Relaxed point defects in InAlAs2 (P-4m2)

Each is one defect in a periodic cell, named by the atoms that it adds and removes. Nearby atoms may have rearranged, and its site needn't be the most stable one. Unless it was free, the lattice is the bulk crystal's, which may come from another functional.

Te in place of one As atom (Al24As47In24Te, charge +1), relaxed in r2SCAN+rVV10:
96
Lattice="0 8.2885 11.7491 8.2885 -12.4328 0 8.2885 12.4328 0" pbc="T T T"
In 4.167 -0.023 0.006
In 12.411 -0.023 0
In 4.164 4.167 0.007
In 12.413 4.17 0
Te 8.288 -10.358 1.545
As 8.286 -6.181 1.604
As 4.159 -2.083 1.592
As 8.286 -2.058 1.598
As 12.418 -2.082 1.587
As 4.194 2.07 1.572
As 8.289 2.072 1.574
As 12.391 2.074 1.565
As 4.156 6.229 1.588
As 8.283 6.204 1.594
As 12.417 6.229 1.587
As 8.286 10.328 1.605
Al 6.193 -6.212 2.925
Al 10.377 -6.21 2.924
Al 6.22 -2.074 2.944
Al 10.353 -2.074 2.938
Al 6.246 2.072 2.942
Al 10.335 2.07 2.932
Al 6.218 6.22 2.941
Al 10.35 6.219 2.934
Al 6.193 10.36 2.926
Al 10.379 10.358 2.926
Al 2.247 2.074 3.043
Al 14.331 2.073 3.043
As 6.216 -4.153 4.275
As 10.358 -4.149 4.273
As 2.083 -0.018 4.298
As 6.221 0.001 4.279
As 10.365 0 4.273
As 14.496 -0.019 4.3
As 6.229 4.145 4.274
As 10.357 4.142 4.265
As 2.077 4.167 4.296
As 14.496 4.165 4.298
As 6.221 8.297 4.272
As 10.355 8.293 4.269
In 8.288 -4.147 5.867
In 4.166 -0.005 5.891
In 8.294 0.011 5.87
In 12.413 -0.011 5.893
In 8.296 4.147 5.873
In 4.168 4.163 5.877
In 12.405 4.153 5.879
In 4.146 8.287 5.863
In 8.288 8.282 5.871
In 12.426 8.284 5.864
In 8.29 12.445 5.894
In 8.288 16.565 5.893
As 8.29 -2.069 7.448
As 8.286 -6.214 7.465
As 4.13 2.086 7.451
As 8.286 2.074 7.468
As 12.448 2.078 7.455
As 4.165 6.225 7.461
As 8.286 6.214 7.464
As 12.411 6.217 7.46
As 4.144 10.346 7.469
As 12.428 10.348 7.464
As 8.285 10.357 7.457
As 8.287 14.505 7.484
Al 6.219 -2.074 8.78
Al 10.353 -2.072 8.788
Al 6.199 2.086 8.787
Al 10.373 2.091 8.784
Al 2.087 6.201 8.784
Al 6.224 6.218 8.816
Al 10.348 6.213 8.813
Al 14.485 6.205 8.785
Al 6.217 10.36 8.807
Al 10.353 10.36 8.804
Al 6.213 14.507 8.82
Al 10.361 14.51 8.816
As 6.172 0.002 10.118
As 10.408 0.01 10.117
As 6.219 4.141 10.148
As 14.507 4.153 10.149
As 2.121 8.28 10.118
As 6.222 8.292 10.149
As 10.355 8.289 10.145
As 14.462 8.285 10.122
As 6.219 12.429 10.148
As 10.357 12.431 10.144
As 10.359 4.14 10.152
As 2.072 4.151 10.151
In 8.286 0.213 11.586
In 8.289 20.512 11.587
In 4.146 4.147 11.738
In 12.433 4.145 11.737
In 8.287 4.181 11.745
In 8.29 8.288 11.745
In 8.289 12.435 11.743
In 8.288 16.545 11.744
